Relaxed structures from a DFT study of the C11b WSi2(110) / 7.1 Cl atoms per nm² / C11b WSi2(110) junction

They can include metastable forms and reference structures, such as a clean host or a free molecule. Learned potentials proposed many of the starting structures, and made any amorphous part.

One of the parted halves (Cl3Si40W20), relaxed in r2SCAN with the first 24 atoms held:
63
Lattice="9.0292 0 0 4.4599 7.8509 0 0 0 40" pbc="T T F"
Si 1.114 0.648 6.5
Si 5.629 0.648 6.5
W 3.372 1.963 6.5
W 7.887 1.963 6.5
Si 5.631 3.277 6.5
Si 10.145 3.277 6.5
Si 3.344 4.574 6.5
Si 7.858 4.574 6.5
W 5.602 5.888 6.5
W 10.117 5.888 6.5
Si 7.861 7.203 6.5
Si 12.375 7.203 6.5
W 0 0 8.771
W 4.515 0 8.771
Si 2.258 1.314 8.771
Si 6.773 1.314 8.771
Si 4.486 2.611 8.771
Si 9.001 2.611 8.771
W 2.23 3.925 8.771
W 6.745 3.925 8.771
Si 4.488 5.24 8.771
Si 9.003 5.24 8.771
Si 6.716 6.536 8.771
Si 11.231 6.536 8.771
Si 5.637 0.649 11.038
Si 1.117 0.65 11.033
W 3.373 1.963 11.038
W 7.888 1.963 11.032
Si 5.629 3.276 11.033
Si 10.138 3.277 11.038
Si 3.349 4.581 11.038
Si 7.866 4.578 11.043
W 5.603 5.889 11.032
W 10.117 5.889 11.032
Si 7.857 7.196 11.038
Si 12.369 7.199 11.043
W 0 0 13.291
Si 2.257 1.314 13.301
Si 6.773 1.315 13.336
Si 4.49 2.613 13.301
Si 9.003 2.612 13.336
W 6.747 3.927 13.291
W 11.25 3.945 13.293
Si 4.489 5.24 13.337
Si 9.008 5.243 13.343
Si 6.719 6.539 13.335
Si 11.228 6.535 13.343
W 8.986 7.833 13.293
W 3.374 1.963 15.419
Si 7.837 4.563 15.54
Si 12.399 7.218 15.539
Si 1.115 0.649 15.573
Si 5.569 0.672 15.597
W 7.888 1.964 15.591
Si 5.632 3.278 15.573
Si 10.207 3.256 15.597
Si 3.335 4.51 15.597
W 5.603 5.889 15.589
W 10.119 5.89 15.623
Si 7.871 7.266 15.598
Cl 7.89 1.963 17.964
Cl 5.586 5.883 17.964
Cl 10.132 5.89 17.974

One of the parted halves (Cl2Si40W20), relaxed in r2SCAN with the first 24 atoms held:
62
Lattice="9.0292 0 0 4.4599 7.8509 0 0 0 40" pbc="T T F"
W 0.001 0 27.328
W 4.515 0 27.328
Si 2.259 1.315 27.328
Si 6.774 1.315 27.328
Si 4.487 2.611 27.328
Si 9.001 2.611 27.328
W 2.231 3.926 27.328
W 6.745 3.926 27.328
Si 4.489 5.24 27.328
Si 9.004 5.24 27.328
Si 6.717 6.537 27.328
Si 11.231 6.537 27.328
Si 1.115 0.649 29.598
Si 5.629 0.649 29.598
W 3.373 1.963 29.598
W 7.888 1.963 29.598
Si 5.631 3.277 29.598
Si 10.146 3.277 29.598
Si 3.345 4.574 29.598
Si 7.859 4.574 29.598
W 5.603 5.888 29.598
W 10.117 5.888 29.598
Si 7.861 7.203 29.598
Si 12.376 7.203 29.598
Cl 3.381 1.961 18.113
Cl 7.883 1.956 18.113
Si 1.102 0.591 20.532
Si 5.618 0.587 20.533
W 3.376 1.963 20.47
W 7.888 1.962 20.471
Si 5.646 3.338 20.533
Si 10.161 3.335 20.532
Si 3.308 4.608 20.497
Si 7.822 4.608 20.495
Si 7.902 7.168 20.497
Si 12.415 7.168 20.497
W 5.605 5.889 20.662
W 10.119 5.887 20.662
W 4.506 0.018 22.81
W 9.021 0.018 22.81
Si 2.264 1.315 22.751
Si 6.779 1.315 22.751
Si 4.485 2.61 22.751
Si 9 2.61 22.751
W 2.242 3.907 22.81
W 6.757 3.907 22.81
Si 4.489 5.24 22.789
Si 9.003 5.24 22.789
Si 6.72 6.537 22.789
Si 11.234 6.536 22.789
Si 1.121 0.656 25.055
Si 5.636 0.656 25.055
W 3.374 1.963 25.069
W 7.888 1.963 25.068
Si 5.626 3.27 25.055
Si 10.141 3.27 25.055
Si 3.351 4.574 25.064
Si 7.866 4.574 25.064
W 5.604 5.888 25.062
W 10.118 5.888 25.062
Si 7.856 7.203 25.064
Si 12.371 7.203 25.064

One of the parted halves (ClSi40W20), relaxed in r2SCAN with the first 24 atoms held:
61
Lattice="9.0292 0 0 4.4599 7.8509 0 0 0 40" pbc="T T F"
Si 1.114 0.648 6.5
Si 5.629 0.648 6.5
W 3.372 1.963 6.5
W 7.887 1.963 6.5
Si 5.631 3.277 6.5
Si 10.145 3.277 6.5
Si 3.344 4.574 6.5
Si 7.858 4.574 6.5
W 5.602 5.888 6.5
W 10.117 5.888 6.5
Si 7.861 7.203 6.5
Si 12.375 7.203 6.5
W 0 0 8.771
W 4.515 0 8.771
Si 2.258 1.314 8.771
Si 6.773 1.314 8.771
Si 4.486 2.611 8.771
Si 9.001 2.611 8.771
W 2.23 3.925 8.771
W 6.745 3.925 8.771
Si 4.488 5.24 8.771
Si 9.003 5.24 8.771
Si 6.716 6.536 8.771
Si 11.231 6.536 8.771
Si 5.635 0.648 11.041
Si 1.121 0.652 11.035
W 3.372 1.962 11.035
W 7.887 1.962 11.032
Si 5.624 3.273 11.035
Si 10.139 3.277 11.041
Si 3.347 4.579 11.041
Si 7.869 4.579 11.045
W 5.603 5.888 11.032
W 10.117 5.888 11.029
Si 7.858 7.197 11.041
Si 12.366 7.196 11.045
Si 2.258 1.313 13.316
Si 6.772 1.315 13.321
Si 4.487 2.611 13.316
Si 9.003 2.609 13.321
W 6.746 3.925 13.278
W 11.247 3.946 13.294
Si 4.489 5.237 13.321
Si 6.716 6.537 13.321
W 4.46 7.85 13.278
W 8.987 7.829 13.294
Si 9.007 5.241 13.354
Si 11.228 6.534 13.354
W 3.373 1.962 15.445
W 7.888 1.962 15.457
W 5.603 5.887 15.457
Si 1.095 0.635 15.627
Si 5.587 0.685 15.589
Si 10.189 3.238 15.59
Si 5.652 3.288 15.627
Si 3.356 4.517 15.589
Si 7.81 4.544 15.575
Si 12.425 7.23 15.575
Si 7.85 7.257 15.59
W 10.118 5.888 15.659
Cl 10.121 5.888 18.009

One of the parted halves (Cl4Si40W20), relaxed in r2SCAN with the first 24 atoms held:
64
Lattice="9.0292 0 0 4.4599 7.8509 0 0 0 40" pbc="T T F"
W 0.001 0 27.328
W 4.515 0 27.328
Si 2.259 1.315 27.328
Si 6.774 1.315 27.328
Si 4.487 2.611 27.328
Si 9.001 2.611 27.328
W 2.231 3.926 27.328
W 6.745 3.926 27.328
Si 4.489 5.24 27.328
Si 9.004 5.24 27.328
Si 6.717 6.537 27.328
Si 11.231 6.537 27.328
Si 1.115 0.649 29.598
Si 5.629 0.649 29.598
W 3.373 1.963 29.598
W 7.888 1.963 29.598
Si 5.631 3.277 29.598
Si 10.146 3.277 29.598
Si 3.345 4.574 29.598
Si 7.859 4.574 29.598
W 5.603 5.888 29.598
W 10.117 5.888 29.598
Si 7.861 7.203 29.598
Si 12.376 7.203 29.598
Cl 3.369 1.961 18.144
Cl 7.898 1.966 18.144
Cl 5.596 5.884 18.144
Cl 10.111 5.883 18.144
Si 1.091 0.635 20.535
Si 5.606 0.635 20.535
W 3.373 1.963 20.511
W 7.889 1.962 20.512
Si 5.655 3.291 20.535
Si 10.169 3.291 20.535
Si 3.319 4.561 20.534
Si 7.835 4.56 20.535
W 5.602 5.889 20.512
W 10.115 5.889 20.512
Si 7.883 7.217 20.535
Si 12.397 7.216 20.535
W 0.001 0 22.803
W 4.515 0 22.804
Si 2.258 1.314 22.769
Si 6.772 1.313 22.769
Si 4.488 2.612 22.769
Si 9.003 2.611 22.769
W 2.23 3.925 22.803
W 6.745 3.925 22.804
Si 4.487 5.239 22.768
Si 9.002 5.239 22.769
Si 6.719 6.537 22.769
Si 11.233 6.537 22.769
Si 1.119 0.651 25.062
Si 5.634 0.651 25.063
W 3.373 1.963 25.063
W 7.888 1.963 25.062
Si 5.626 3.274 25.062
Si 10.141 3.274 25.062
Si 3.349 4.577 25.062
Si 7.864 4.577 25.062
W 5.603 5.888 25.062
W 10.118 5.888 25.062
Si 7.856 7.2 25.063
Si 12.371 7.2 25.062
